Relaxed structures from a DFT study of interstitial O in a stack of amorphous SiO2 between TaN(001) electrodes with 4.0 more O per nm²

They can include metastable forms and reference structures, such as a clean host or a free molecule. Learned potentials proposed many of the starting structures, and made any amorphous part.

A periodic cell (N65O105Si47Ta65), relaxed in r2SCAN:
282
Lattice="11.2093 0 0 0 11.2093 0 0.1542 0.5646 28.8184" pbc="T T T"
Ta 3.775 3.713 -0.002
Ta 1.244 5.476 0.013
N 11.193 0.743 0.107
N 8.583 2.358 0.059
Ta 10.739 2.924 0.071
N 1.68 3.249 0.097
N 5.986 4.172 0.081
N 3.367 5.96 0.123
N 7.692 6.803 0.11
Ta 9.891 7.266 0.062
N 0.873 7.621 0.067
Ta 7.203 8.944 0.123
Ta 9.081 0.2 0.248
Ta 2.204 1.039 0.231
N 10.268 5.06 0.189
N 8.155 4.69 1.633
N 6.399 2.004 2.111
N 4.013 3.907 2.125
N 5.503 6.363 2.144
Ta 5.178 8.589 2.051
Ta 9.535 9.478 2.15
Ta 2.59 10.259 2.087
Ta 4.15 1.694 2.171
N 10.8 2.857 2.235
N 1.097 5.288 2.153
N 9.899 7.256 2.236
N 3.03 8.106 2.219
Ta 6.764 10.912 2.2
N 8.819 0.442 2.297
Ta 11.034 0.605 2.301
Ta 8.536 2.64 2.3
Ta 1.875 3.25 2.262
Ta 6.175 4.226 2.309
Ta 10.148 5.005 2.345
Ta 3.225 5.946 2.263
Ta 7.737 6.649 2.338
Ta 0.951 7.497 2.289
N 7.421 8.81 2.281
N 0.515 9.71 2.305
N 4.654 10.758 2.307
N 1.966 1.112 2.381
N 4.425 1.52 4.345
Ta 6.479 2.197 4.292
Ta 10.595 2.946 4.333
Ta 3.786 3.651 4.292
Ta 1.315 5.577 4.304
Ta 5.708 6.331 4.307
N 5.031 8.399 4.273
N 0.067 0.895 4.432
Ta 8.158 4.625 4.435
Ta 9.817 7.028 4.357
N 0.678 7.724 4.444
N 9.394 9.226 4.39
N 2.558 10.227 4.351
N 6.914 11.2 4.352
Ta 9.137 0.207 4.454
N 8.573 2.39 4.543
N 1.571 3.397 4.474
N 3.538 5.845 4.456
Ta 7.177 8.968 4.499
Ta 4.771 10.549 4.531
Ta 2.235 1.273 4.604
N 5.935 4.237 4.587
N 7.739 6.811 4.639
Ta 2.897 7.982 4.578
Ta 0.319 9.89 4.555
N 10.372 5.011 4.691
Ta 4.119 1.653 6.54
N 6.327 1.938 6.509
Ta 5.297 8.622 6.524
Ta 6.795 10.952 6.546
N 8.892 0.431 6.568
Ta 11.095 0.568 6.587
Ta 1.828 3.206 6.647
N 3.865 3.85 6.575
N 8.177 4.6 6.606
Ta 3.29 6.018 6.631
Ta 1.014 7.54 6.6
Ta 9.463 9.475 6.626
Ta 2.447 10.175 6.574
N 10.764 2.805 6.742
N 1.258 5.374 6.705
N 5.579 6.376 6.703
N 9.989 7.195 6.659
N 3.163 8.163 6.723
N 7.455 8.774 6.683
N 4.592 10.725 6.697
N 1.986 1.051 6.76
Ta 8.467 2.535 6.796
Ta 5.969 4.169 6.831
N 0.384 9.612 6.784
Ta 7.84 6.652 6.89
Ta 10.389 4.973 6.956
N 4.287 1.635 8.685
Ta 6.507 2.22 8.675
N 5.167 8.517 8.697
N 6.816 11.159 8.704
N 11.168 0.683 8.775
Ta 8.305 4.621 8.834
N 3.409 5.911 8.768
Ta 9.833 7.144 8.818
N 0.877 7.548 8.786
N 9.463 9.254 8.808
N 2.527 10.229 8.758
Ta 4.788 10.615 8.83
Ta 8.995 11.37 8.771
Ta 2.168 1.21 8.914
N 8.688 2.421 8.933
N 1.795 3.305 8.861
Ta 4.058 3.828 8.898
Ta 2.93 8.086 8.853
Ta 7.279 8.964 8.889
Ta 10.78 2.935 9.024
Ta 5.63 6.329 8.983
Ta 0.399 9.806 8.95
N 6.2 4.303 9.091
Ta 1.186 5.343 9.1
N 7.71 6.806 9.101
N 10.307 5.074 9.294
O 8.737 11.306 10.645
O 3.169 8.292 10.722
O 4.621 10.834 10.739
O 2.433 1.077 10.801
O 4.181 3.686 10.836
O 7.058 9.02 10.772
O 0.228 9.501 10.838
O 5.213 6.652 10.856
O 11.034 2.429 10.96
O 1.507 5.429 11.043
O 9.531 7.65 11.386
Si 3.64 0.484 11.709
O 6.709 3.111 11.699
O 9.11 3.811 11.654
Si 4.21 7.58 11.74
Si 5.098 3.125 12.027
Si 10.505 8.902 12.001
O 7.559 5.699 12.091
Si 10.069 2.611 12.222
Si 8.577 11.179 12.225
Si 6.625 9.16 12.321
O 4.533 1.653 12.401
Si 7.76 4.125 12.489
Si 8.493 6.943 12.535
Si 2.054 5.597 12.562
O 5.091 8.69 12.561
O 9.061 1.412 12.726
O 3.234 6.722 12.698
O 9.612 10.033 12.7
O 7.094 10.679 12.729
O 2.949 10.751 12.833
O 7.551 8.097 13.135
O 0.129 8.264 13.217
O 5.241 4.123 13.297
O 2.729 4.32 13.298
O 0.858 5.861 13.61
O 10.579 3.068 13.712
O 9.5 6.417 13.671
O 8.124 3.907 14.07
Si 10.988 6.923 14.072
Si 4 4.42 14.289
Si 2.362 10.824 14.31
O 0.818 11.451 14.48
Si 9.424 3.239 14.861
O 3.448 0.364 15.249
O 4.441 5.718 15.16
O 1.89 9.469 15.158
O 3.829 3.193 15.316
O 8.839 1.89 15.571
O 10.944 7.142 15.659
Si 0.606 10.362 15.714
O 6.246 2.206 15.864
O 10.393 9.655 15.974
O 10.098 4.042 16.112
Si 7.589 1.595 16.535
Si 4.889 2.834 16.477
Si 10.187 8.165 16.661
O 7.394 11.203 16.723
Si 4.806 5.729 16.755
Si 3.695 11.449 16.844
O 8.64 7.716 16.89
O 6.027 6.775 17.029
O 1.148 11.21 17.07
O 5.272 4.228 17.219
O 4.875 10.414 17.177
O 4.15 1.709 17.379
O 3.376 6.008 17.471
Si 10.765 3.721 17.567
O 2.416 10.686 17.58
O 0.997 4.513 17.674
O 10.87 2.099 17.813
Si 7.252 7.573 17.764
Si 6.357 10.545 17.796
O 7.729 2.247 18.037
O 11.084 8.239 17.991
O 6.816 9.065 18.148
Si 2.239 5.319 18.403
O 9.779 4.233 18.754
O 1.909 1.917 18.981
Si 0.398 1.383 19.09
O 6.334 11.525 19.088
O 1.615 6.565 19.224
O 7.547 6.85 19.162
O 3.045 4.256 19.335
Si 0.305 7.498 19.362
Si 7.29 1.59 19.457
O 0.416 11.024 19.507
O 10.273 6.55 19.697
Si 2.77 2.803 19.997
Si 9.836 5.07 20.13
O 8.602 1.025 20.221
O 4.06 1.88 20.282
O 10.958 2.062 20.428
O 6.466 2.6 20.453
O 0.526 8.606 20.493
Si 7.849 6.756 20.745
O 8.391 5.229 20.88
Si 0.458 10.164 20.885
O 10.926 4.537 21.181
O 7.75 10.025 21.171
Si 5.239 1.995 21.37
O 1.928 3.086 21.364
Si 0.317 3.086 21.521
O 8.933 7.75 21.53
Si 8.818 11.217 21.46
O 6.609 7.518 21.572
O 10.297 10.59 21.652
O 1.749 10.379 21.87
Si 7.692 8.682 22.063
O 5.996 0.784 22.155
O 4.387 2.591 22.64
O 8.476 0.743 22.876
O 11.044 2.658 22.993
Si 6.992 1.023 23.433
Si 2.325 10.23 23.391
O 7.669 9.248 23.567
O 3.616 11.243 23.564
Si 3.68 1.665 23.802
O 2.114 1.879 23.939
O 2.84 8.767 23.902
O 6.915 2.513 24.079
Si 0.671 2.405 24.344
O 1.036 10.472 24.332
O 6.483 11.291 24.624
O 8.681 7.566 24.944
O 1.098 3.815 25.008
O 5.675 4.592 25.038
O 3.901 6.62 25.02
Si 8.431 9.156 24.995
O 4.495 2.139 25.126
O 5.131 9.005 25.075
O 9.703 10.149 25.072
O 10.533 5.699 25.188
Si 3.709 8.232 25.168
O 11.055 1.333 25.258
Si 5.891 2.994 25.254
Si 11.124 10.903 25.383
Si 5.936 10.244 25.705
Si 4.784 5.609 25.935
Si 9.429 6.584 25.949
Si 0.36 4.787 26.029
O 7.387 9.566 26.249
O 6.513 2.704 26.742
O 8.439 5.545 26.704
O 3.098 8.54 26.667
O 5.101 11.026 26.813
O 3.956 4.602 26.914
O 1.282 5.77 26.922
O 5.67 6.6 26.886
O 0.357 10.506 26.876
O 10.803 3.727 27.006
O 10.11 7.612 26.994
Ta 8.219 4.93 28.492
Ta 3.179 8.709 28.577
N 5.306 8.96 28.598
Ta 6.518 2.579 28.659
N 9.486 9.9 28.732
N 2.661 10.735 28.659
N 4.442 2.106 28.755
Ta 5.79 6.937 28.769
Ta 0.444 10.295 28.795
Ta 4.877 11.078 28.767
N 7.029 11.702 28.811

A periodic cell (N65O105Si47Ta65, net moment 1 μB), relaxed in r2SCAN:
282
Lattice="11.2093 0 0 0 11.2093 0 0.1542 0.5646 28.8184" pbc="T T T"
Ta 10.767 2.924 0.034
N 0.006 0.733 0.08
N 8.613 2.365 0.077
N 1.709 3.238 0.064
N 6.005 4.188 0.084
N 3.36 5.966 0.106
N 7.701 6.815 0.117
Ta 9.896 7.285 0.051
N 0.88 7.596 0.06
Ta 7.187 8.945 0.115
Ta 9.095 0.197 0.246
Ta 2.216 1.024 0.205
N 10.283 5.063 0.162
N 8.184 4.702 1.643
Ta 5.188 8.591 2.039
N 6.419 2.019 2.114
N 4.032 3.909 2.106
N 1.129 5.302 2.09
N 5.516 6.369 2.144
Ta 2.615 10.256 2.067
Ta 4.163 1.706 2.168
N 10.819 2.869 2.204
Ta 1.884 3.262 2.239
N 9.91 7.271 2.226
N 3.033 8.099 2.202
Ta 9.543 9.496 2.156
Ta 6.795 10.934 2.189
N 8.847 0.456 2.321
Ta 11.053 0.615 2.278
Ta 8.563 2.645 2.308
Ta 6.196 4.241 2.304
Ta 10.184 5.026 2.324
Ta 3.242 5.941 2.254
Ta 7.752 6.664 2.339
Ta 0.954 7.498 2.289
N 7.426 8.827 2.285
N 0.525 9.713 2.281
N 4.685 10.768 2.295
N 1.989 1.113 2.364
N 4.44 1.526 4.326
Ta 6.492 2.216 4.293
Ta 10.605 2.964 4.305
Ta 3.787 3.657 4.284
Ta 1.312 5.585 4.285
Ta 5.712 6.349 4.309
N 5.035 8.406 4.252
N 2.57 10.221 4.332
N 6.923 11.221 4.349
N 0.065 0.917 4.419
Ta 8.173 4.64 4.437
N 3.539 5.851 4.443
Ta 9.827 7.041 4.35
N 0.69 7.742 4.444
N 9.397 9.231 4.379
Ta 9.14 0.218 4.505
N 1.574 3.403 4.465
Ta 7.179 8.988 4.505
Ta 0.324 9.909 4.533
Ta 4.778 10.552 4.515
Ta 2.239 1.27 4.593
N 8.588 2.405 4.559
N 5.938 4.254 4.579
N 7.746 6.829 4.639
Ta 2.902 7.982 4.578
N 10.377 5.024 4.702
Ta 4.133 1.641 6.517
N 6.329 1.952 6.503
Ta 5.279 8.623 6.505
Ta 6.834 10.973 6.538
N 8.913 0.457 6.619
Ta 11.099 0.614 6.587
Ta 1.825 3.252 6.642
N 3.86 3.853 6.565
N 8.17 4.628 6.612
Ta 3.296 6.048 6.621
Ta 1.007 7.553 6.599
Ta 9.459 9.487 6.6
Ta 2.466 10.307 6.553
N 1.256 5.399 6.701
N 5.571 6.391 6.712
N 9.979 7.224 6.656
N 3.124 8.237 6.709
N 7.435 8.804 6.71
N 4.639 10.734 6.697
N 1.979 1.147 6.798
Ta 8.45 2.563 6.809
N 10.756 2.842 6.771
Ta 5.957 4.181 6.823
N 0.404 9.659 6.783
Ta 7.831 6.681 6.894
Ta 10.382 5.005 6.965
N 4.259 1.643 8.658
Ta 6.504 2.256 8.681
N 5.167 8.553 8.681
N 2.542 10.267 8.746
N 6.816 11.175 8.7
Ta 8.989 0.198 8.806
N 11.161 0.704 8.793
Ta 8.306 4.653 8.849
N 3.405 5.936 8.771
Ta 9.832 7.164 8.834
N 0.871 7.573 8.785
Ta 2.933 8.098 8.834
N 9.468 9.299 8.784
N 8.694 2.46 8.94
N 1.783 3.326 8.855
Ta 4.029 3.833 8.891
Ta 7.278 8.977 8.921
Ta 4.793 10.656 8.861
Ta 2.111 1.182 8.993
Ta 5.627 6.362 9.005
Ta 0.426 9.815 8.973
Ta 10.786 2.976 9.069
N 6.18 4.342 9.069
Ta 1.188 5.392 9.137
N 7.707 6.83 9.113
N 10.309 5.097 9.31
O 3.183 8.351 10.692
O 4.608 10.868 10.742
O 8.721 11.334 10.661
O 2.44 1.095 10.832
O 4.194 3.66 10.809
O 7.05 9.053 10.781
O 0.237 9.498 10.839
O 5.192 6.697 10.857
O 11.035 2.467 10.995
O 1.482 5.495 11.052
O 9.544 7.661 11.364
O 6.724 3.111 11.673
O 9.118 3.825 11.688
Si 4.192 7.641 11.749
Si 3.633 0.478 11.781
Si 5.114 3.122 12.02
Si 10.527 8.895 12.029
O 7.556 5.7 12.063
Si 10.077 2.641 12.285
Si 8.591 11.192 12.256
O 4.546 1.659 12.406
Si 6.639 9.174 12.351
Si 7.753 4.131 12.512
Si 8.506 6.933 12.52
Si 2.035 5.663 12.587
O 5.098 8.73 12.558
O 9.079 1.419 12.741
O 3.185 6.814 12.683
O 9.623 10.035 12.683
O 7.109 10.69 12.746
O 2.921 10.729 12.836
O 7.567 8.092 13.116
O 2.771 4.376 13.215
O 0.133 8.246 13.237
O 5.266 4.143 13.261
O 9.514 6.388 13.629
O 0.859 5.869 13.659
O 10.555 3.075 13.787
O 8.111 3.918 14.088
Si 10.969 6.925 14.127
Si 4.016 4.474 14.248
Si 2.521 10.65 14.416
Si 9.385 3.24 14.944
O 0.999 10.976 14.874
O 4.473 5.788 15.067
O 3.64 0.391 15.157
O 2.507 9.219 15.207
O 3.784 3.272 15.275
O 8.758 1.898 15.615
O 10.841 7.117 15.692
O 6.19 2.27 15.807
O 10.033 4.038 16.212
Si 1.258 9.862 16.264
Si 4.842 2.898 16.441
O 10.787 9.573 16.535
Si 7.474 1.629 16.553
Si 4.813 5.802 16.676
Si 3.557 0.342 16.793
O 8.544 7.95 16.752
Si 10.19 8.088 16.838
O 7.2 11.256 16.766
O 6.01 6.863 16.952
O 5.285 4.302 17.134
O 2.061 11.088 17.171
O 4.088 1.802 17.349
O 1.49 8.585 17.35
O 4.658 10.495 17.346
O 3.372 6.03 17.371
Si 10.801 3.718 17.632
O 1.041 4.49 17.63
Si 7.221 7.698 17.676
O 10.924 2.079 17.788
Si 6.172 10.603 17.863
O 7.585 2.318 18.048
O 6.67 9.12 18.186
Si 2.289 5.312 18.335
O 10.533 7.479 18.292
O 9.947 4.231 18.93
Si 0.476 1.29 18.999
O 1.954 1.897 18.967
O 7.63 6.897 19.017
O 6.227 0.38 19.16
O 3.142 4.235 19.224
O 1.705 6.495 19.24
O 0.479 10.905 19.3
Si 7.169 1.667 19.48
Si 0.307 7.232 19.547
Si 2.745 2.859 19.961
O 8.522 1.141 20.205
O 11.032 1.806 20.395
O 3.969 1.912 20.417
Si 9.835 4.876 20.425
O 0.538 8.556 20.414
O 6.367 2.669 20.519
O 10.746 6.18 20.494
Si 7.839 6.807 20.604
Si 0.439 10.113 20.728
O 8.305 5.278 20.839
O 7.665 10.117 21.126
O 1.791 3.284 21.224
O 8.919 7.849 21.327
O 10.249 10.559 21.444
Si 8.798 11.261 21.362
Si 5.158 2.08 21.475
O 6.602 7.557 21.458
Si 0.285 2.787 21.558
O 10.373 3.93 21.621
O 1.68 10.366 21.792
Si 7.676 8.729 21.938
O 5.951 0.897 22.273
O 8.522 0.75 22.822
O 4.274 2.671 22.757
O 0.292 1.976 22.947
Si 2.251 10.263 23.306
Si 7.073 1.074 23.438
O 7.684 9.226 23.48
O 3.471 11.356 23.483
O 2.814 8.824 23.868
Si 3.705 1.703 23.962
O 7.09 2.563 24.107
O 0.979 10.514 24.275
Si 0.741 2.252 24.453
O 6.621 11.315 24.644
O 2.301 1.966 24.695
O 0.752 3.843 24.723
Si 8.38 9.148 24.936
O 5.732 4.609 25.04
O 3.958 6.667 24.981
O 8.571 7.551 24.951
O 5.109 9.101 25.01
Si 3.716 8.28 25.102
O 9.676 10.105 25.067
O 4.744 2.054 25.161
O 10.469 5.776 25.18
Si 6.042 3.025 25.258
O 11.013 1.289 25.393
Si 11.089 10.857 25.38
Si 5.962 10.287 25.681
Si 0.272 4.772 25.918
Si 4.822 5.64 25.902
Si 9.359 6.617 25.955
O 7.365 9.542 26.232
O 3.109 8.544 26.626
O 8.417 5.545 26.723
O 6.639 2.771 26.768
O 1.269 5.694 26.835
O 5.122 11.044 26.807
O 3.984 4.638 26.887
O 5.691 6.626 26.878
O 0.369 10.401 26.853
O 10.815 3.711 26.97
O 10.06 7.646 26.987
Ta 8.24 4.928 28.506
Ta 3.176 8.702 28.523
N 5.286 8.964 28.59
N 2.675 10.723 28.633
N 4.463 2.122 28.748
Ta 6.546 2.589 28.666
Ta 1.398 5.992 28.731
Ta 3.948 4.296 28.787
Ta 5.809 6.942 28.759
N 9.499 9.902 28.75
Ta 0.468 10.297 28.761
Ta 4.895 11.098 28.751
N 7.045 11.712 28.804

A periodic cell (N65O105Si47Ta65), relaxed in r2SCAN:
282
Lattice="11.2093 0 0 0 11.2093 0 0.1542 0.5646 28.8184" pbc="T T T"
Ta 3.783 3.696 0.005
Ta 1.257 5.479 0.032
N 11.199 0.731 0.108
N 8.592 2.349 0.062
Ta 10.744 2.912 0.077
N 1.686 3.241 0.105
N 5.993 4.158 0.084
N 3.381 5.946 0.128
N 7.704 6.785 0.108
Ta 9.899 7.242 0.062
N 0.882 7.615 0.07
Ta 7.221 8.932 0.128
Ta 2.215 1.03 0.232
N 10.277 5.045 0.194
Ta 9.088 0.185 0.25
N 8.163 4.674 1.632
N 6.406 1.989 2.116
N 4.021 3.893 2.129
N 5.512 6.35 2.148
Ta 5.185 8.579 2.052
Ta 2.594 10.246 2.087
Ta 4.156 1.678 2.17
N 10.806 2.843 2.241
N 1.103 5.274 2.165
N 9.907 7.242 2.236
N 3.038 8.094 2.22
Ta 9.542 9.466 2.152
Ta 6.771 10.896 2.201
N 8.825 0.43 2.299
Ta 11.04 0.592 2.302
Ta 8.543 2.627 2.302
Ta 1.882 3.238 2.268
Ta 6.182 4.213 2.311
Ta 10.153 4.991 2.349
Ta 3.234 5.933 2.267
Ta 7.745 6.633 2.339
Ta 0.96 7.484 2.288
N 7.429 8.793 2.281
N 0.52 9.697 2.304
N 4.659 10.745 2.305
N 1.971 1.1 2.38
N 4.431 1.507 4.345
Ta 6.487 2.184 4.295
Ta 10.602 2.93 4.336
Ta 3.791 3.637 4.293
Ta 1.32 5.566 4.308
Ta 5.712 6.321 4.309
N 5.036 8.388 4.274
N 2.563 10.217 4.349
N 0.072 0.88 4.433
Ta 8.162 4.61 4.436
Ta 9.823 7.014 4.359
N 0.682 7.712 4.44
N 9.399 9.212 4.39
N 6.919 11.186 4.352
Ta 9.141 0.194 4.454
N 8.579 2.377 4.545
N 1.577 3.385 4.478
N 3.543 5.832 4.461
Ta 7.183 8.954 4.5
Ta 4.776 10.537 4.53
Ta 2.241 1.261 4.601
N 5.939 4.225 4.587
N 7.744 6.796 4.636
Ta 2.901 7.972 4.577
Ta 0.323 9.877 4.554
N 10.378 4.996 4.69
Ta 4.122 1.642 6.539
N 6.331 1.925 6.509
Ta 5.303 8.609 6.525
Ta 6.797 10.938 6.544
N 8.895 0.418 6.57
Ta 11.098 0.554 6.588
Ta 1.831 3.191 6.649
N 3.869 3.837 6.575
N 8.186 4.585 6.607
Ta 3.294 6.003 6.635
Ta 1.018 7.529 6.596
Ta 9.467 9.463 6.626
Ta 2.453 10.149 6.573
N 1.992 1.029 6.748
N 10.769 2.792 6.75
N 1.264 5.362 6.7
N 5.585 6.363 6.705
N 9.995 7.184 6.652
N 3.171 8.142 6.723
N 7.461 8.76 6.681
N 4.594 10.711 6.695
Ta 8.474 2.52 6.799
Ta 5.976 4.157 6.83
N 0.387 9.6 6.782
Ta 7.849 6.637 6.887
Ta 10.395 4.962 6.956
N 4.295 1.623 8.68
Ta 6.513 2.204 8.674
N 5.167 8.502 8.696
N 6.821 11.147 8.702
N 11.174 0.667 8.776
Ta 8.298 4.607 8.83
N 3.41 5.896 8.769
Ta 9.835 7.123 8.818
N 0.882 7.535 8.779
N 9.464 9.236 8.805
N 2.528 10.217 8.755
Ta 4.792 10.601 8.827
Ta 9.003 11.355 8.771
Ta 2.173 1.206 8.9
N 8.692 2.406 8.939
N 1.798 3.295 8.861
Ta 4.067 3.816 8.895
Ta 2.933 8.077 8.854
Ta 7.279 8.954 8.884
Ta 0.398 9.786 8.949
Ta 10.782 2.917 9.033
Ta 5.627 6.317 8.985
N 6.201 4.289 9.092
Ta 1.182 5.329 9.087
N 7.706 6.793 9.092
N 10.3 5.051 9.295
O 8.736 11.28 10.644
O 3.171 8.288 10.721
O 4.628 10.833 10.732
O 2.444 1.087 10.786
O 4.195 3.674 10.83
O 7.052 9.002 10.767
O 0.23 9.457 10.834
O 5.208 6.64 10.857
O 11.044 2.398 10.968
O 1.484 5.427 11.033
O 9.518 7.609 11.355
Si 3.65 0.498 11.692
O 6.727 3.076 11.695
O 9.135 3.777 11.677
Si 4.202 7.567 11.742
Si 5.117 3.116 12.018
Si 10.5 8.848 11.986
O 7.55 5.647 12.067
Si 10.084 2.569 12.237
Si 8.585 11.139 12.224
Si 6.626 9.128 12.32
O 4.549 1.65 12.397
Si 7.776 4.082 12.496
Si 2.042 5.579 12.545
Si 8.483 6.893 12.504
O 5.089 8.671 12.566
O 9.073 1.366 12.731
O 3.213 6.711 12.687
O 9.625 9.991 12.688
O 7.106 10.64 12.738
O 2.95 10.787 12.816
O 7.551 8.049 13.115
O 2.741 4.292 13.24
O 0.099 8.179 13.198
O 5.256 4.118 13.284
O 0.862 5.798 13.624
O 9.487 6.339 13.628
O 10.586 2.995 13.742
O 8.136 3.855 14.076
Si 10.964 6.843 14.061
Si 3.994 4.419 14.248
Si 2.485 10.751 14.332
O 1.024 11.466 14.749
Si 9.418 3.163 14.882
O 1.939 9.303 14.914
O 4.413 5.732 15.104
O 3.806 3.206 15.292
O 3.671 11.34 15.267
O 8.801 1.822 15.593
O 10.872 7.039 15.656
Si 0.708 10.141 15.675
O 6.268 2.383 15.839
O 10.421 9.547 15.793
O 10.09 3.969 16.134
Si 7.51 1.617 16.536
Si 4.88 2.915 16.459
Si 10.085 8.13 16.568
Si 4.735 5.797 16.705
O 7.093 11.265 16.705
O 8.513 7.767 16.752
Si 3.646 11.516 16.88
O 5.937 6.854 16.986
O 5.186 4.311 17.225
O 1.274 10.307 17.234
O 4.207 1.753 17.353
O 3.294 6.097 17.378
O 2.079 11.505 17.405
O 4.628 10.413 17.518
Si 10.784 3.708 17.587
O 0.98 4.563 17.681
Si 7.178 7.636 17.703
O 10.961 2.094 17.865
Si 6.196 10.587 17.893
O 7.711 2.236 18.043
O 10.867 8.269 17.957
O 6.749 9.116 18.138
Si 2.19 5.445 18.369
O 9.791 4.196 18.783
O 1.944 2.179 19.1
O 1.554 6.725 19.111
O 7.538 6.898 19.081
Si 0.494 1.51 19.2
O 6.326 11.56 19.182
Si 0.2 7.571 19.305
O 3.027 4.511 19.406
Si 7.317 1.615 19.491
O 0.575 11.152 19.567
O 10.243 6.547 19.672
Si 2.795 3.071 20.104
Si 9.794 5.082 20.13
O 8.654 1.059 20.215
O 4.111 2.163 20.306
O 0.442 8.684 20.424
O 11.01 2.141 20.533
O 6.547 2.647 20.508
Si 7.819 6.798 20.669
O 8.319 5.259 20.814
Si 0.501 10.217 20.889
O 7.799 10.063 21.163
O 10.84 4.611 21.252
Si 5.282 2.084 21.404
O 1.937 3.319 21.469
O 6.594 7.583 21.497
O 8.923 7.756 21.475
Si 8.859 11.257 21.463
Si 0.322 3.209 21.61
O 10.347 10.662 21.657
O 1.792 10.33 21.884
Si 7.707 8.705 22.025
O 5.999 0.814 22.143
O 4.414 2.601 22.703
O 8.487 0.763 22.88
O 11.056 2.756 23.075
Si 6.995 1.018 23.43
Si 2.354 10.209 23.409
O 7.695 9.226 23.544
O 3.64 11.226 23.59
Si 3.697 1.648 23.833
O 2.123 1.858 23.918
O 2.86 8.745 23.916
O 6.916 2.496 24.1
O 1.062 10.461 24.339
Si 0.709 2.41 24.387
O 6.483 11.261 24.597
O 8.729 7.55 24.924
O 5.679 4.571 25.048
O 3.906 6.597 25.029
Si 8.46 9.138 24.972
O 1.187 3.787 25.089
O 5.153 8.972 25.081
O 9.726 10.14 25.053
O 4.495 2.115 25.17
O 10.572 5.672 25.19
Si 3.727 8.209 25.181
O 11.086 1.323 25.274
Si 5.892 2.975 25.275
Si 11.145 10.89 25.385
Si 5.96 10.217 25.694
Si 4.789 5.589 25.944
Si 9.461 6.564 25.939
Si 0.398 4.778 26.054
O 7.417 9.548 26.224
O 8.462 5.534 26.697
O 3.116 8.524 26.676
O 6.529 2.692 26.756
O 5.133 11 26.81
O 3.961 4.584 26.922
O 1.301 5.778 26.942
O 5.679 6.581 26.89
O 0.366 10.486 26.879
O 10.813 3.723 27.015
O 10.128 7.592 26.993
Ta 8.226 4.924 28.488
Ta 3.194 8.697 28.587
N 5.326 8.945 28.6
Ta 6.529 2.567 28.673
N 9.501 9.883 28.735
N 2.674 10.727 28.658
N 4.453 2.09 28.756
Ta 5.798 6.921 28.772
Ta 0.455 10.282 28.798
Ta 4.89 11.06 28.761
N 7.04 11.687 28.813
